Relaxed structures: Fm-3m LiH(100) on R-3m LiCoO2(0001)

5 cells of LiH(100) on 6 of LiCoO2(0001), with [011] along [11-20]; the film is strained by +3.2% and −0.7% in the plane and −0.5% along its normal. The learned potential PET-MAD placed the film on the substrate, for up to three pairs of terminations. DFT then relaxed up to 6 Å on each side of the interface, with the rest of the substrate held and the rest of the film rigid, and the same atoms of each slab alone.

The interface (24 Co, 45 H, 69 Li and 48 O atoms), relaxed in r2SCAN+rVV10:
186
Lattice="-1.4015 2.4275 0 -12.6138 -7.2826 0 0 0 50.4" pbc="T T F"
Li -12.657 -4.071 7.506
Li -8.453 -1.644 7.506
Li -4.248 0.784 7.506
O -11.23 -4.867 8.387
O -14.003 -4.849 8.448
O -9.799 -2.421 8.448
O -7.026 -2.439 8.387
O -5.594 0.006 8.448
O -2.821 -0.012 8.387
Co -11.204 -3.233 9.404
Co -6.999 -0.806 9.404
Co -2.795 1.622 9.404
Co -12.621 -5.669 9.453
Co -8.417 -3.242 9.453
Co -4.212 -0.814 9.453
O -9.826 -4.055 10.436
O -5.621 -1.627 10.436
O -1.417 0.8 10.436
O -12.599 -4.038 10.451
O -8.394 -1.611 10.451
O -4.19 0.817 10.451
Li -14.011 -4.854 11.749
Li -11.21 -4.857 11.742
Li -9.806 -2.426 11.749
Li -7.005 -2.43 11.742
Li -5.602 0.001 11.749
Li -2.801 -0.002 11.742
O -12.614 -5.664 13.054
O -9.811 -5.664 13.054
O -8.409 -3.237 13.054
O -5.606 -3.237 13.054
O -4.205 -0.809 13.054
O -1.402 -0.809 13.054
Co -11.212 -6.473 14.075
Co -9.811 -4.046 14.075
Co -7.008 -4.046 14.075
Co -5.606 -1.618 14.075
Co -2.803 -1.618 14.075
Co -1.401 0.809 14.075
O -11.212 -4.855 15.096
O -8.409 -4.855 15.096
O -7.008 -2.428 15.096
O -4.205 -2.427 15.096
O -2.803 0 15.096
O 0 0 15.096
Li -12.614 -5.664 16.385
Li -9.811 -5.664 16.385
Li -8.409 -3.237 16.385
Li -5.606 -3.237 16.385
Li -4.205 -0.809 16.385
Li -1.402 -0.809 16.385
O -11.212 -6.473 17.674
O -9.811 -4.046 17.674
O -7.008 -4.046 17.674
O -5.606 -1.618 17.674
O -2.803 -1.618 17.674
O -1.401 0.809 17.674
Co -11.212 -4.855 18.695
Co -8.409 -4.855 18.695
Co -7.008 -2.428 18.695
Co -4.205 -2.427 18.695
Co -2.803 0 18.695
Co 0 0 18.695
O -12.614 -5.664 19.716
O -9.811 -5.664 19.716
O -8.409 -3.237 19.716
O -5.606 -3.237 19.716
O -4.205 -0.809 19.716
O -1.402 -0.809 19.716
Li -11.216 -6.475 21.011
Li -9.804 -4.042 21.018
Li -7.001 -4.042 21.015
Li -5.615 -1.623 20.996
Li -2.817 -1.626 20.995
Li -1.417 0.801 20.997
O -4.214 -2.432 22.246
O -12.603 -7.275 22.313
O -11.218 -4.858 22.346
O -8.429 -4.866 22.348
O -7.054 -2.453 22.272
O -2.801 0.002 22.264
Co -12.634 -5.675 23.338
Co -5.608 -3.237 23.27
Co -4.229 -0.822 23.276
Co -1.424 -0.821 23.288
Co -9.813 -5.665 23.36
Co -8.412 -3.238 23.351
O -5.618 -1.624 24.234
O -2.812 -1.622 24.272
O -1.45 0.782 24.345
O -11.237 -6.486 24.385
O -9.814 -4.047 24.401
O -6.985 -4.032 24.351
Li -11.251 -4.875 25.446
Li -6.885 -2.355 25.428
Li -3.099 -0.17 25.478
Li -0.088 -0.049 25.596
Li -8.396 -4.848 25.887
H -12.942 -5.851 26.798
H -8.192 -3.11 26.833
H -10.792 -4.6 27.137
H -3.695 -0.509 27.075
Li -4.046 -2.33 27.183
H -6.064 -1.877 27.164
Li -11.186 -6.45 27.452
Li -6.489 -3.742 27.507
Li -3.274 -0.265 28.948
H -3.981 -2.292 29.119
H -1.354 -0.775 29.128
Li -0.858 1.129 29.091
H -11.417 -6.584 29.183
Li -10.759 -4.585 29.222
H -8.906 -5.135 29.328
H -6.491 -3.742 29.253
Li -8.479 -3.271 29.305
Li -5.848 -1.752 29.264
Li -11.477 -6.619 31.146
Li -3.861 -2.222 31.138
Li -1.387 -0.794 31.102
H -3.35 -0.309 31.124
H -0.813 1.156 31.122
Li -8.96 -5.166 31.23
H -10.904 -4.67 31.189
Li -6.434 -3.708 31.213
H -8.377 -3.212 31.218
H -5.871 -1.765 31.164
H -11.473 -6.617 33.158
H -8.95 -5.16 33.158
Li -10.912 -4.675 33.158
H -6.427 -3.704 33.158
Li -8.389 -3.219 33.158
H -3.905 -2.248 33.158
Li -5.867 -1.762 33.158
H -1.382 -0.791 33.158
Li -3.344 -0.305 33.158
Li -0.821 1.151 33.158
Li -11.473 -6.617 35.143
Li -8.95 -5.16 35.143
H -10.912 -4.675 35.143
Li -6.427 -3.704 35.143
H -8.389 -3.219 35.143
Li -3.905 -2.248 35.143
H -5.867 -1.762 35.143
Li -1.382 -0.791 35.143
H -3.344 -0.305 35.143
H -0.821 1.151 35.143
H -11.473 -6.617 37.129
H -8.95 -5.16 37.129
Li -10.912 -4.675 37.129
H -6.427 -3.704 37.129
Li -8.389 -3.219 37.129
H -3.905 -2.248 37.129
Li -5.867 -1.762 37.129
H -1.382 -0.791 37.129
Li -3.344 -0.305 37.129
Li -0.821 1.151 37.129
Li -11.473 -6.617 39.114
Li -8.95 -5.16 39.114
H -10.912 -4.675 39.114
Li -6.427 -3.704 39.114
H -8.389 -3.219 39.114
Li -3.905 -2.248 39.114
H -5.867 -1.762 39.114
Li -1.382 -0.791 39.114
H -3.344 -0.305 39.114
H -0.821 1.151 39.114
H -11.471 -6.616 41.081
H -8.948 -5.16 41.081
Li -10.912 -4.674 41.085
H -6.426 -3.703 41.081
Li -8.389 -3.218 41.085
H -3.903 -2.247 41.081
Li -5.866 -1.761 41.085
H -1.38 -0.79 41.081
Li -3.344 -0.305 41.085
Li -0.821 1.152 41.085
Li -11.471 -6.618 42.995
Li -8.949 -5.161 42.995
Li -6.426 -3.705 42.995
Li -3.903 -2.248 42.995
Li -1.38 -0.792 42.995
H -10.911 -4.676 43.061
H -8.388 -3.219 43.061
H -5.865 -1.763 43.061
H -3.342 -0.306 43.061
H -0.82 1.15 43.061

The strained slab of Fm-3m LiH(100) alone (45 H and 45 Li atoms), relaxed in r2SCAN+rVV10:
90
Lattice="-1.4015 2.4275 0 -12.6138 -7.2826 0 0 0 30.24" pbc="T T F"
Li -11.498 -6.633 7.235
Li -8.976 -5.177 7.235
H -10.938 -4.691 7.185
Li -6.453 -3.72 7.235
H -8.415 -3.235 7.185
Li -3.93 -2.264 7.235
H -5.893 -1.778 7.185
Li -1.407 -0.807 7.235
H -3.37 -0.322 7.185
H -0.847 1.135 7.185
H -11.499 -6.633 9.173
H -8.976 -5.176 9.173
Li -10.939 -4.691 9.168
H -6.453 -3.72 9.173
Li -8.416 -3.234 9.168
H -3.931 -2.263 9.173
Li -5.894 -1.778 9.168
H -1.408 -0.807 9.173
Li -3.371 -0.321 9.168
Li -0.848 1.135 9.168
Li -11.5 -6.633 11.146
Li -8.977 -5.176 11.146
H -10.938 -4.691 11.148
Li -6.454 -3.72 11.146
H -8.415 -3.234 11.148
Li -3.932 -2.263 11.146
H -5.893 -1.777 11.148
Li -1.409 -0.807 11.146
H -3.37 -0.321 11.148
H -0.847 1.135 11.148
H -11.5 -6.633 13.119
H -8.977 -5.176 13.119
Li -10.939 -4.691 13.119
H -6.454 -3.72 13.119
Li -8.416 -3.234 13.119
H -3.931 -2.263 13.119
Li -5.893 -1.778 13.119
H -1.409 -0.807 13.119
Li -3.371 -0.321 13.119
Li -0.848 1.135 13.119
Li -11.5 -6.633 15.104
Li -8.977 -5.176 15.104
H -10.939 -4.691 15.104
Li -6.454 -3.72 15.104
H -8.416 -3.234 15.104
Li -3.931 -2.263 15.104
H -5.893 -1.778 15.104
Li -1.409 -0.807 15.104
H -3.371 -0.321 15.104
H -0.848 1.135 15.104
H -11.5 -6.633 17.09
H -8.977 -5.176 17.09
Li -10.939 -4.691 17.09
H -6.454 -3.72 17.09
Li -8.416 -3.234 17.09
H -3.931 -2.263 17.09
Li -5.893 -1.778 17.09
H -1.409 -0.807 17.09
Li -3.371 -0.321 17.09
Li -0.848 1.135 17.09
Li -11.5 -6.633 19.075
Li -8.977 -5.176 19.075
H -10.939 -4.691 19.075
Li -6.454 -3.72 19.075
H -8.416 -3.234 19.075
Li -3.931 -2.263 19.075
H -5.893 -1.778 19.075
Li -1.409 -0.807 19.075
H -3.371 -0.321 19.075
H -0.848 1.135 19.075
H -11.498 -6.632 21.042
H -8.975 -5.175 21.042
Li -10.939 -4.69 21.046
H -6.452 -3.719 21.042
Li -8.416 -3.233 21.046
H -3.93 -2.262 21.042
Li -5.893 -1.777 21.046
H -1.407 -0.806 21.042
Li -3.37 -0.32 21.046
Li -0.848 1.136 21.046
Li -11.498 -6.633 22.956
Li -8.975 -5.177 22.956
H -10.937 -4.691 23.022
Li -6.453 -3.72 22.956
H -8.415 -3.235 23.022
Li -3.93 -2.264 22.956
H -5.892 -1.778 23.022
Li -1.407 -0.807 22.956
H -3.369 -0.322 23.022
H -0.846 1.135 23.022
